Relaxed structures: Pm-3n Nb3Ge(111) on P63mc InN(0001)A

1 cell of Nb3Ge(111) on 4 of InN(0001)A, with [01-1] along [11-20]; the film is strained by −2.5% and −2.5% in the plane and +2.2% along its normal. The learned potential PET-MAD placed the film on the substrate, for up to three pairs of terminations. DFT then relaxed up to 6 Å on each side of the interface, with the rest of the substrate held and the rest of the film rigid, and the same atoms of each slab alone.

The interface (8 Ge, 32 In, 32 N and 24 Nb atoms), relaxed in r2SCAN+rVV10:
96
Lattice="7.0808 0 0 -3.5404 6.1322 0 0 0 50.4" pbc="T T F"
In 5.3 1.017 7.517
N 5.31 1.019 9.708
N 1.77 1.018 9.923
N -0.001 4.084 9.917
N 3.542 4.084 9.923
In -1.77 5.106 10.33
In 0.01 2.048 10.385
In 3.529 2.047 10.389
In 1.77 5.094 10.387
N -0.009 2.038 12.586
N 3.55 2.038 12.588
N -1.771 5.11 12.572
N 1.77 5.12 12.587
In 1.77 1.017 13.205
In 5.311 1.021 13.237
In -0.004 4.089 13.205
In 3.545 4.089 13.205
N 1.77 1.022 15.394
N 5.311 1.022 15.394
N 0 4.088 15.394
N 3.54 4.088 15.394
In 0 2.044 16.088
In 3.54 2.044 16.088
In -1.77 5.11 16.088
In 1.77 5.11 16.088
N 0 2.044 18.255
N 3.54 2.044 18.255
N -1.77 5.11 18.255
N 1.77 5.11 18.255
In 1.77 1.022 18.95
In 5.311 1.022 18.95
In 0 4.088 18.95
In 3.54 4.088 18.95
N 1.77 1.022 21.117
N 5.311 1.022 21.117
N 0 4.088 21.117
N 3.54 4.088 21.117
In 0 2.044 21.811
In 3.54 2.044 21.811
In -1.77 5.11 21.811
In 1.77 5.11 21.811
N 0 2.044 23.979
N 3.54 2.044 23.979
N -1.77 5.11 23.979
N 1.77 5.11 23.979
In 1.77 1.022 24.673
In 5.311 1.022 24.673
In 0 4.088 24.673
In 3.54 4.088 24.673
N 1.862 1.075 26.846
N 0 3.982 26.846
N 3.448 4.141 26.845
N 5.31 1.022 26.884
In -1.771 5.11 27.281
In 0.043 1.937 27.586
In 3.611 2.136 27.586
In 1.655 5.126 27.587
N -1.772 5.109 29.356
N 0.211 1.682 29.794
N 3.746 2.408 29.794
N 1.35 5.105 29.794
In 2.283 0.786 30.305
In -0.462 3.759 30.304
In 3.486 4.65 30.306
Nb -0.119 1.358 31.719
Nb 4.191 2.282 31.719
Nb 1.235 5.551 31.721
Ge 1.771 3.064 32.869
Nb 2.632 0.464 33.277
Nb -0.911 3.615 33.277
Nb 3.589 5.112 33.281
Ge 5.307 1.02 34.091
Nb 0.883 1.49 34.869
Nb 3.577 3.079 34.866
Nb 0.861 4.618 34.868
Ge -1.766 5.107 35.612
Nb 3.525 1.025 36.333
Nb -0.866 2.566 36.321
Nb 2.659 5.597 36.325
Ge 1.776 3.061 37.127
Nb 0.881 0.495 37.865
Nb 4.444 3.571 37.868
Nb -0.002 5.118 37.867
Ge 5.315 1.016 38.628
Nb 2.676 1.518 39.377
Nb -0.016 3.054 39.376
Nb 2.659 4.616 39.378
Ge -1.766 5.106 40.105
Nb 0.018 0.959 40.909
Nb 4.472 2.599 40.91
Nb 0.827 5.633 40.91
Ge 1.771 3.063 41.449
Nb 2.53 0.594 42.349
Nb -0.75 3.644 42.349
Nb 3.535 4.958 42.346
Ge 5.311 1.025 42.932

The strained slab of Pm-3n Nb3Ge(111) alone (8 Ge and 24 Nb atoms), relaxed in r2SCAN+rVV10:
32
Lattice="7.0808 0 0 -3.5404 6.1322 0 0 0 24" pbc="T T F"
Nb -0.136 1.254 6.505
Nb 4.29 2.317 6.504
Nb 1.153 5.619 6.503
Ge 1.768 3.064 7.255
Nb 2.728 0.461 7.858
Nb -0.968 3.534 7.86
Nb 3.538 5.193 7.86
Ge 5.305 1.017 8.735
Nb 0.871 1.505 9.365
Nb 3.566 3.064 9.369
Nb 0.87 4.613 9.37
Ge -1.773 5.106 10.178
Nb 3.513 1.023 10.903
Nb -0.867 2.566 10.898
Nb 2.654 5.589 10.894
Ge 1.77 3.057 11.682
Nb 0.876 0.491 12.421
Nb 4.438 3.567 12.423
Nb -0.008 5.114 12.422
Ge 5.309 1.012 13.184
Nb 2.67 1.514 13.932
Nb -0.021 3.05 13.932
Nb 2.654 4.612 13.934
Ge -1.772 5.102 14.661
Nb 0.012 0.955 15.464
Nb 4.466 2.595 15.465
Nb 0.822 5.629 15.466
Ge 1.766 3.059 16.004
Nb 2.524 0.59 16.904
Nb -0.756 3.64 16.904
Nb 3.529 4.954 16.901
Ge 5.306 1.021 17.488

The interface (8 Ge, 32 In, 32 N and 24 Nb atoms), relaxed in r2SCAN+rVV10:
96
Lattice="7.0808 0 0 -3.5404 6.1322 0 0 0 48" pbc="T T F"
N 3.545 2.076 7.254
N -1.799 5.09 7.258
N 1.802 5.083 7.261
In 3.544 4.084 7.837
In 1.969 0.907 7.874
In 5.117 0.903 7.872
In -0.001 4.304 7.873
N 1.759 1.03 10.031
N 5.324 1.029 10.028
N 0 4.071 10.03
N 3.54 4.085 10.058
In 0 2.042 10.728
In 3.541 2.064 10.711
In -1.789 5.098 10.709
In 1.789 5.098 10.709
N 0 2.044 12.877
N 3.54 2.044 12.877
N -1.77 5.11 12.877
N 1.77 5.11 12.877
In 1.77 1.022 13.571
In 5.311 1.022 13.571
In 0 4.088 13.571
In 3.54 4.088 13.571
N 1.77 1.022 15.738
N 5.311 1.022 15.738
N 0 4.088 15.738
N 3.54 4.088 15.738
In 0 2.044 16.433
In 3.54 2.044 16.433
In -1.77 5.11 16.433
In 1.77 5.11 16.433
N 0 2.044 18.6
N 3.54 2.044 18.6
N -1.77 5.11 18.6
N 1.77 5.11 18.6
In 1.77 1.022 19.294
In 5.311 1.022 19.294
In 0 4.088 19.294
In 3.54 4.088 19.294
N 1.77 1.022 21.462
N 5.311 1.022 21.462
N 0 4.088 21.462
N 3.54 4.088 21.462
In 0 2.044 22.156
In 3.54 2.044 22.156
In -1.77 5.11 22.156
In 1.77 5.11 22.156
N 3.576 1.985 24.32
N 0.031 2.106 24.321
N -1.842 5.108 24.32
N 1.768 5.111 24.457
In 1.769 1.022 24.969
In 5.387 1.085 25.007
In 3.554 3.99 25.008
In -0.095 4.125 25.006
N 1.77 1.022 27.084
N 5.605 1.116 27.244
N 3.471 3.785 27.244
N -0.231 4.298 27.242
In 1.767 5.111 27.28
In 3.606 1.661 27.977
In 0.299 2.294 27.974
In -2.138 5.245 27.975
Nb 5.767 0.569 29.6
Nb 2.921 3.925 29.601
Nb 0.16 4.702 29.604
N 1.769 1.014 30.199
Ge 5.309 3.063 30.722
Nb 3.537 0.934 31.127
Nb 0.966 2.589 31.131
Nb -2.724 5.665 31.137
Ge 1.772 5.107 32.016
Nb -0.859 1.507 32.719
Nb 3.505 3.054 32.718
Nb -0.875 4.63 32.716
Ge 1.77 1.018 33.527
Nb 4.418 0.519 34.234
Nb 0.881 3.562 34.237
Nb 3.553 5.109 34.242
Ge 5.311 3.062 35.014
Nb 0.006 1.007 35.755
Nb 2.642 2.553 35.752
Nb -0.877 5.63 35.753
Ge 1.77 5.106 36.515
Nb 4.426 1.511 37.263
Nb 0.019 3.074 37.265
Nb 4.409 4.609 37.263
Ge 1.771 1.019 37.992
Nb 6.259 0.496 38.796
Nb 2.612 3.533 38.795
Nb -0.016 5.169 38.797
Ge -1.77 3.066 39.335
Nb 3.552 1.175 40.236
Nb 0.753 2.487 40.232
Nb -2.527 5.541 40.236
Ge 1.776 5.114 40.819

The interface (8 Ge, 32 In, 32 N and 24 Nb atoms), relaxed in r2SCAN+rVV10:
96
Lattice="7.0808 0 0 -3.5404 6.1322 0 0 0 48" pbc="T T F"
N 3.545 2.076 7.02
N -1.799 5.09 7.024
N 1.802 5.083 7.027
In 1.969 0.907 7.64
In 5.117 0.903 7.638
In 3.544 4.084 7.603
In -0.001 4.304 7.639
N 1.759 1.03 9.796
N 5.324 1.029 9.794
N 0 4.071 9.796
N 3.54 4.085 9.824
In 0 2.042 10.493
In 3.541 2.064 10.476
In -1.789 5.098 10.475
In 1.789 5.098 10.475
N 0 2.044 12.643
N 3.54 2.044 12.643
N -1.77 5.11 12.643
N 1.77 5.11 12.643
In 1.77 1.022 13.337
In 5.311 1.022 13.337
In 0 4.088 13.337
In 3.54 4.088 13.337
N 1.77 1.022 15.504
N 5.311 1.022 15.504
N 0 4.088 15.504
N 3.54 4.088 15.504
In 0 2.044 16.198
In 3.54 2.044 16.198
In -1.77 5.11 16.198
In 1.77 5.11 16.198
N 0 2.044 18.366
N 3.54 2.044 18.366
N -1.77 5.11 18.366
N 1.77 5.11 18.366
In 1.77 1.022 19.06
In 5.311 1.022 19.06
In 0 4.088 19.06
In 3.54 4.088 19.06
N 1.77 1.022 21.227
N 5.311 1.022 21.227
N 0 4.088 21.227
N 3.54 4.088 21.227
In 0 2.044 21.921
In 3.54 2.044 21.921
In -1.77 5.11 21.921
In 1.77 5.11 21.921
N 0.006 2.021 24.107
N 3.532 2.066 24.084
N -1.767 5.088 24.09
N 1.791 5.107 24.089
In 0.019 4.085 24.735
In 1.8 0.997 24.758
In 5.279 1.02 24.752
In 3.547 4.09 24.827
N 1.819 0.963 26.933
N 5.245 1.038 26.913
N 0.057 4.065 26.902
N 3.558 4.098 27.03
In 0.008 1.991 27.384
In -1.699 5.07 27.699
In 1.764 5.138 27.712
In 3.534 2.037 27.826
N 0.002 1.68 29.618
Ge 0.058 5.719 29.996
Nb 6.385 0 30.522
Nb 1.824 1.884 30.472
Nb -1.095 3.109 30.495
Ge 3.539 3.705 31.555
Nb -1.773 5.828 32.03
Nb 4.525 1.132 32.052
Nb 0.833 4.148 32.07
Ge 0.017 1.651 32.932
Nb 2.674 2.122 33.591
Nb -1.728 3.722 33.596
Nb 2.637 5.251 33.596
Ge 0.016 5.742 34.35
Nb 0.912 0.094 35.084
Nb 5.293 1.665 35.086
Nb 0.92 3.212 35.077
Ge 3.558 3.696 35.877
Nb 2.665 1.14 36.621
Nb -0.864 4.204 36.624
Nb 1.788 5.746 36.623
Ge 0.016 1.651 37.345
Nb 4.474 2.176 38.142
Nb 1.778 3.664 38.142
Nb -2.663 5.253 38.147
Ge 0.017 5.742 38.775
Nb 6.15 0.156 39.691
Nb 1.781 1.581 39.693
Nb -0.808 3.227 39.696
Ge 3.555 3.697 40.261
Nb 4.226 1.143 41.035
Nb 1.006 4.4 41.034
Nb -1.646 5.557 41.032

The strained slab of Pm-3n Nb3Ge(111) alone (8 Ge and 24 Nb atoms), relaxed in r2SCAN+rVV10:
32
Lattice="7.0808 0 0 -3.5404 6.1322 0 0 0 24" pbc="T T F"
Ge 0.029 5.712 6.498
Nb 1.822 1.793 7.109
Nb -1.005 3.079 7.098
Nb 2.829 6.123 7.099
Ge 3.574 3.666 7.955
Nb 4.539 1.111 8.499
Nb 0.873 4.108 8.499
Nb -1.785 5.777 8.494
Ge 0.028 1.621 9.337
Nb 2.684 2.085 10.04
Nb -1.7 3.688 10.05
Nb 2.649 5.218 10.047
Ge 0.032 5.709 10.829
Nb 0.918 0.07 11.541
Nb 5.323 1.628 11.54
Nb 0.93 3.167 11.54
Ge 3.573 3.663 12.328
Nb 2.681 1.107 13.072
Nb -0.848 4.171 13.075
Nb 1.803 5.714 13.074
Ge 0.031 1.619 13.796
Nb 4.49 2.144 14.593
Nb 1.793 3.632 14.593
Nb -2.648 5.22 14.598
Ge 0.033 5.71 15.226
Nb 6.165 0.123 16.142
Nb 1.796 1.549 16.144
Nb -0.793 3.194 16.147
Ge 3.57 3.664 16.712
Nb 4.241 1.111 17.486
Nb 1.022 4.367 17.485
Nb -1.631 5.525 17.483
